Relaxed surfaces of NaMgAlB26C6N20 (P3)

Miller indices refer to the conventional cell with roughly a = 4.9 Å, c = 25.9 Å. A slab's termination, or an adsorbate's site, needn't be the most stable one. Unless it was free, the lattice is the bulk crystal's, which may come from another functional.

A (0001) slab (1 Al, 26 B, 6 C, 1 Mg, 20 N and 1 Na atoms), relaxed in r2SCAN with the first 25 atoms held:
55
Lattice="4.9546 0 0 -2.4773 4.2908 0 0 0 37.0624" pbc="T T F"
Al 2.477 1.43 12.406
Mg 0 2.861 12.574
C 2.477 1.43 14.383
C 0 0 14.487
B -0.798 1.415 14.526
B 1.651 2.892 14.526
B -0.852 4.274 14.526
C 0 2.861 14.647
Na 0 0 16.754
B 1.241 0.716 19.439
B 3.714 0.717 19.439
N 0 1.429 19.398
B 0 2.861 19.403
B 2.477 2.858 19.439
N -1.24 3.576 19.398
N 1.24 3.577 19.398
N 2.477 1.43 19.453
N 1.239 0.715 22.809
N 3.716 0.715 22.809
B 0 1.43 22.821
B 2.477 1.43 22.82
N 0 2.861 22.809
N 2.477 2.861 22.809
B -1.239 3.576 22.821
B 1.239 3.576 22.821
B 1.239 0.715 7.435
B 3.716 0.716 7.435
N 0.001 1.43 7.434
N 2.477 1.43 7.432
B 0 2.861 7.436
B 2.477 2.86 7.435
N -1.239 3.575 7.434
N 1.238 3.576 7.434
B 0.812 1.41 10.87
B -1.662 2.883 10.87
B 0.85 4.289 10.87
C 1.678 0.015 10.975
C 4.102 1.446 10.975
C 1.651 2.83 10.975
B 1.239 0.715 26.247
B 3.716 0.715 26.247
N 0 1.43 26.247
N 2.477 1.43 26.247
B 0 2.861 26.247
B 2.477 2.861 26.247
N -1.239 3.576 26.247
N 1.239 3.576 26.247
N 1.239 0.715 29.688
N 3.716 0.715 29.688
B 0 1.43 29.686
B 2.477 1.43 29.686
N 0 2.861 29.688
N 2.477 2.861 29.688
B -1.239 3.576 29.686
B 1.239 3.576 29.686
